Relaxed structures: R-3m RbYS2(10-14) on Fm-3m PbSe(110)

3 cells of RbYS2(10-14) on 4 of PbSe(110), with [20-2-1] along [1-10]; the film is strained by +1.2% and −2.8% in the plane and +0.7% along its normal. The learned potential PET-MAD placed the film on the substrate, for up to three pairs of terminations. DFT then relaxed up to 6 Å on each side of the interface, with the rest of the substrate held and the rest of the film rigid, and the same atoms of each slab alone.

The interface (44 Pb, 21 Rb, 42 S, 44 Se and 21 Y atoms), relaxed in r2SCAN+rVV10:
172
Lattice="8.6904 0 0 0 12.2901 0 0 0 56" pbc="T T F"
Se 4.342 2.986 6.524
Se 8.687 2.986 6.524
Se 4.342 9.132 6.524
Se 8.687 9.132 6.524
Pb 0.002 0.197 6.562
Pb 4.347 0.197 6.562
Pb 0.002 6.342 6.562
Pb 4.347 6.342 6.562
Pb 2.17 3.083 8.467
Pb 6.515 3.083 8.467
Se 2.174 6.138 8.492
Se 6.519 6.138 8.492
Pb 2.17 9.228 8.467
Pb 6.515 9.228 8.467
Se 2.174 12.283 8.492
Se 6.519 12.283 8.492
Pb 0.001 0.026 10.875
Pb 4.347 0.026 10.875
Se 0.002 3.039 10.876
Se 4.347 3.039 10.876
Pb 0.001 6.171 10.875
Pb 4.347 6.171 10.875
Se 0.002 9.184 10.876
Se 4.347 9.184 10.876
Se 2.173 0 12.957
Se 6.518 0 12.957
Pb 2.173 3.072 12.957
Pb 6.518 3.072 12.957
Se 2.173 6.145 12.957
Se 6.518 6.145 12.957
Pb 2.173 9.217 12.957
Pb 6.518 9.217 12.957
Pb 0 0 15.13
Pb 4.345 0 15.13
Se 0 3.072 15.13
Se 4.345 3.072 15.13
Pb 0 6.145 15.13
Pb 4.345 6.145 15.13
Se 0 9.217 15.13
Se 4.345 9.217 15.13
Se 2.173 0 17.303
Se 6.518 0 17.303
Pb 2.173 3.072 17.303
Pb 6.518 3.072 17.303
Se 2.173 6.145 17.303
Se 6.518 6.145 17.303
Pb 2.173 9.217 17.303
Pb 6.518 9.217 17.303
Pb 0 0 19.475
Pb 4.345 0 19.475
Se 0 3.072 19.475
Se 4.345 3.072 19.475
Pb 0 6.145 19.475
Pb 4.345 6.145 19.475
Se 0 9.217 19.475
Se 4.345 9.217 19.475
Se 2.173 0 21.648
Se 6.518 0 21.648
Pb 2.173 3.072 21.648
Pb 6.518 3.072 21.648
Se 2.173 6.145 21.648
Se 6.518 6.145 21.648
Pb 2.173 9.217 21.648
Pb 6.518 9.217 21.648
Pb 4.327 0 23.721
Se 0.017 3.087 23.746
Pb 4.341 6.069 23.747
Se 0.005 9.26 23.707
Pb 8.6 0.001 23.797
Se 4.381 3.094 23.831
Pb 8.614 6.064 23.755
Se 4.347 9.269 23.78
Se 2.144 6.152 26.033
Se 6.521 6.165 25.971
Pb 2.094 9.169 25.978
Pb 6.478 9.196 25.967
Pb 2.141 3.065 26.23
Pb 6.49 3.1 26.206
Se 2.02 12.268 26.179
Se 6.516 12.286 26.189
Se 4.337 9.179 27.857
Pb 8.622 6.166 28.006
Se 4.361 3.139 28.078
Pb 4.102 6.086 28.073
Pb 8.557 12.068 28.13
Se 0.002 9.25 28.164
Pb 3.958 11.915 28.202
Se 0.089 3.341 28.321
S 2.493 6.54 30.493
S 2.595 10.841 30.733
Y 0.792 8.74 31.007
Rb 5.218 8.687 30.989
Rb 5.232 4.449 31.085
S 2.637 2.468 31.196
Y 0.839 4.394 31.166
Rb 5.222 0.576 31.251
S 7.705 6.583 31.299
S 7.688 10.791 31.429
Y 0.889 0.527 31.468
S 7.682 2.443 31.547
S 0.913 8.659 33.779
S 0.893 4.587 33.913
Rb 3.423 6.602 34.012
S 0.904 0.437 34.088
Y 7.762 6.613 34.097
Rb 3.437 10.694 34.101
Y 7.74 2.538 34.221
Y 7.739 10.682 34.168
Rb 3.401 2.539 34.281
S 5.917 0.46 34.437
S 5.919 4.58 34.405
S 5.92 8.645 34.386
S 7.837 2.513 36.926
S 7.837 6.61 36.926
S 7.837 10.707 36.926
Rb 1.654 0.467 37.172
Y 6.002 0.463 37.17
Rb 1.654 4.563 37.172
Y 6.002 4.559 37.17
Rb 1.654 8.66 37.172
Y 6.002 8.656 37.17
S 4.163 2.515 37.416
S 4.163 6.612 37.416
S 4.163 10.708 37.416
S 6.054 0.465 39.934
S 6.054 4.562 39.934
S 6.054 8.658 39.934
Y 4.219 2.511 40.177
Rb 8.562 2.515 40.18
Y 4.219 6.608 40.177
Rb 8.562 6.612 40.18
Y 4.219 10.704 40.177
Rb 8.562 10.709 40.18
S 2.381 0.467 40.424
S 2.381 4.563 40.424
S 2.381 8.66 40.424
S 4.271 2.513 42.941
S 4.271 6.61 42.941
S 4.271 10.707 42.941
Y 2.437 0.463 43.185
Rb 6.779 0.467 43.187
Y 2.437 4.559 43.185
Rb 6.779 4.563 43.187
Y 2.437 8.656 43.185
Rb 6.779 8.66 43.187
S 0.598 2.515 43.431
S 0.598 6.612 43.431
S 0.598 10.708 43.431
S 2.506 0.465 45.967
S 2.506 4.562 45.967
S 2.506 8.659 45.967
Y 0.704 2.51 46.202
Rb 4.976 2.514 46.219
Y 0.704 6.607 46.202
Rb 4.976 6.611 46.219
Y 0.704 10.704 46.202
Rb 4.976 10.708 46.219
S 7.514 0.465 46.333
S 7.514 4.561 46.333
S 7.514 8.658 46.333
Y 7.447 0.465 48.967
S 0.642 2.514 48.958
Y 7.447 4.561 48.967
S 0.642 6.611 48.958
Y 7.447 8.658 48.967
S 0.642 10.707 48.958
S 5.758 2.513 49.417
S 5.758 6.61 49.417
S 5.758 10.706 49.417
Rb 3.171 0.465 49.477
Rb 3.171 4.562 49.477
Rb 3.171 8.659 49.477

The strained slab of R-3m RbYS2(10-14) alone (21 Rb, 42 S and 21 Y atoms), relaxed in r2SCAN+rVV10:
84
Lattice="8.6904 0 0 0 12.2901 0 0 0 32" pbc="T T F"
Rb 5.265 0.469 6.705
Rb 5.267 4.565 6.701
Rb 5.266 8.66 6.701
S 2.672 2.516 6.768
S 2.672 6.613 6.767
S 2.672 10.71 6.767
Y 0.978 0.468 7.221
S 7.79 2.516 7.228
Y 0.978 4.564 7.221
S 7.79 6.613 7.228
Y 0.978 8.661 7.221
S 7.79 10.709 7.228
S 0.918 0.467 9.85
S 0.918 4.564 9.851
S 0.918 8.661 9.851
Rb 3.459 2.514 9.979
Y 7.732 2.515 9.988
Rb 3.458 6.612 9.979
Y 7.732 6.612 9.988
Rb 3.46 10.71 9.978
Y 7.732 10.708 9.988
S 5.931 0.467 10.213
S 5.931 4.564 10.213
S 5.931 8.66 10.213
S 7.837 2.515 12.753
S 7.837 6.612 12.753
S 7.837 10.709 12.753
Rb 1.654 0.469 12.999
Y 6.002 0.465 12.997
Rb 1.654 4.566 12.999
Y 6.002 4.561 12.997
Rb 1.654 8.662 12.999
Y 6.002 8.658 12.997
S 4.163 2.517 13.243
S 4.163 6.614 13.243
S 4.163 10.71 13.243
S 6.054 0.467 15.761
S 6.054 4.564 15.761
S 6.054 8.661 15.761
Y 4.219 2.513 16.004
Rb 8.562 2.517 16.007
Y 4.219 6.61 16.004
Rb 8.562 6.614 16.007
Y 4.219 10.707 16.004
Rb 8.562 10.711 16.007
S 2.381 0.469 16.25
S 2.381 4.565 16.25
S 2.381 8.662 16.25
S 4.271 2.515 18.768
S 4.271 6.612 18.768
S 4.271 10.709 18.768
Y 2.437 0.465 19.012
Rb 6.779 0.469 19.014
Y 2.437 4.561 19.012
Rb 6.779 4.566 19.014
Y 2.437 8.658 19.012
Rb 6.779 8.662 19.014
S 0.598 2.517 19.258
S 0.598 6.614 19.258
S 0.598 10.71 19.258
S 2.506 0.468 21.794
S 2.506 4.564 21.794
S 2.506 8.661 21.794
Y 0.704 2.513 22.029
Rb 4.976 2.516 22.045
Y 0.704 6.609 22.029
Rb 4.976 6.613 22.045
Y 0.704 10.706 22.029
Rb 4.976 10.71 22.045
S 7.514 0.467 22.16
S 7.514 4.564 22.16
S 7.514 8.66 22.16
Y 7.447 0.467 24.793
S 0.642 2.516 24.785
Y 7.447 4.564 24.793
S 0.642 6.613 24.785
Y 7.447 8.66 24.793
S 0.642 10.709 24.785
S 5.758 2.515 25.244
S 5.758 6.612 25.244
S 5.758 10.709 25.244
Rb 3.171 0.468 25.304
Rb 3.171 4.564 25.304
Rb 3.171 8.661 25.304
